Relaxed structures: In0.3125Al0.4375Ga0.25As0.625Sb0.375/Al0.625Ga0.375As0.125Sb0.875 on InAs(001)

Each layer is strained to the substrate's lattice, and an alloy is one quasirandom cell.

Bulk In0.3125Al0.4375Ga0.25As0.625Sb0.375, strained in its (001) plane (7 Al, 10 As, 4 Ga, 5 In and 6 Sb atoms), relaxed in r2SCAN+rVV10:
32
Lattice="8.6069 0 0 0 8.6069 0 0 0 11.6832" pbc="T T T"
Al 4.303 0.06 0.641
Ga 0.001 8.56 0.592
Al 0 4.323 0.751
Al 4.305 4.28 0.841
As 2.109 4.375 2.09
As 6.498 4.371 2.093
Sb 2.124 8.544 2.15
Sb 6.484 8.541 2.151
Al 2.027 6.311 3.599
Ga 6.565 6.321 3.596
In 2.114 2.285 3.707
In 6.494 2.284 3.709
Sb 4.307 6.313 4.986
As 8.601 6.38 5.064
As 4.304 2.332 5.199
As 0.001 2.202 5.27
Ga 8.605 8.565 6.41
In 4.306 0.046 6.485
Ga 8.605 4.329 6.59
Al 4.308 4.289 6.694
As 2.12 4.378 7.968
As 6.489 4.376 7.972
Sb 2.034 8.538 8.055
Sb 6.574 8.54 8.057
Al 2.024 6.312 9.489
Al 6.585 6.313 9.49
In 2.113 2.279 9.589
In 6.495 2.279 9.589
As 0.001 6.364 10.946
Sb 4.304 6.401 10.896
As 4.305 2.229 11.113
As 8.606 2.204 11.149

A superlattice of the two layers (26 Al, 19 As, 15 Ga, 7 In and 29 Sb atoms), relaxed in r2SCAN:
96
Lattice="8.6069 0 0 0 8.6069 0 0 0 35.7796" pbc="T T T"
Ga 0.001 0.012 0.528
Al 4.3 8.591 0.576
Al 0.001 4.326 0.739
Al 4.301 4.36 0.804
As 2.114 4.386 2.08
As 6.491 4.387 2.079
Sb 2.121 8.555 2.104
Sb 6.484 8.551 2.102
Al 2.02 6.332 3.581
Ga 6.576 6.344 3.58
In 2.134 2.281 3.69
In 6.472 2.282 3.688
Sb 4.307 6.324 4.97
As 8.604 6.392 5.06
As 8.606 2.206 5.239
As 4.304 2.337 5.209
Ga 8.605 8.576 6.41
In 4.305 0.048 6.493
Ga 8.605 4.327 6.581
Al 4.307 4.301 6.691
As 2.119 4.376 7.974
As 6.489 4.375 7.977
Sb 2.03 8.537 8.067
Sb 6.577 8.538 8.069
Al 2.019 6.306 9.502
Al 6.587 6.307 9.503
In 2.11 2.279 9.607
In 6.495 2.278 9.607
Sb 4.303 6.392 10.912
As 0 6.351 10.97
As 4.305 2.226 11.138
As 8.605 2.208 11.18
Al 4.303 0.052 12.344
Ga -0.001 8.552 12.298
Al 8.605 4.323 12.486
Al 4.304 4.277 12.554
As 2.123 4.369 13.829
As 6.482 4.365 13.834
Sb 2.125 8.522 13.856
Sb 6.482 8.521 13.858
Al 2.036 6.307 15.341
Ga 6.545 6.318 15.341
In 2.125 2.255 15.422
In 6.484 2.255 15.429
Sb 4.303 6.391 16.786
As 8.6 6.361 16.793
As 4.302 2.209 16.938
As 0.004 2.203 16.987
Al 8.604 8.556 18.083
Ga 4.305 0.059 18.18
Al -0.001 4.316 18.314
Ga 4.302 4.244 18.373
As 2.132 4.305 19.696
As 6.475 4.295 19.694
Sb 2.132 8.591 19.662
Sb 6.475 8.596 19.666
Al 2.13 2.254 21.113
Al 6.479 2.251 21.117
Al 6.453 6.338 21.112
Ga 2.157 6.356 21.123
Sb 0.002 2.172 22.703
Sb 4.303 2.172 22.656
Sb 0.007 6.425 22.672
Sb 4.3 6.423 22.673
Al 4.299 4.296 24.249
Al 0.006 8.594 24.23
Al 4.299 8.604 24.213
Al 0.006 4.309 24.266
Sb 2.158 4.304 25.809
Sb 6.45 4.309 25.797
Sb 2.158 8.606 25.809
Sb 6.451 8.593 25.796
Al 6.46 2.161 27.349
Ga 2.157 2.166 27.354
Ga 2.155 6.442 27.357
Ga 6.453 6.438 27.354
Sb 0.012 2.19 28.899
Sb 4.299 2.176 28.901
Sb 0.001 6.428 28.897
Sb 4.304 6.439 28.899
Al 0.004 0.008 30.388
Ga 4.301 0.003 30.386
Al 0.008 4.308 30.526
Ga 4.297 4.308 30.491
Sb 2.165 0.009 31.927
Sb 6.443 0.018 31.92
As 2.159 4.314 31.874
As 6.451 4.304 31.86
Al 2.172 2.3 33.347
Al 6.437 2.3 33.344
Ga 2.159 6.344 33.332
Al 6.449 6.328 33.305
Sb 4.306 2.249 34.949
Sb 8.606 2.235 34.88
Sb 0 6.402 34.857
Sb 4.304 6.392 34.874
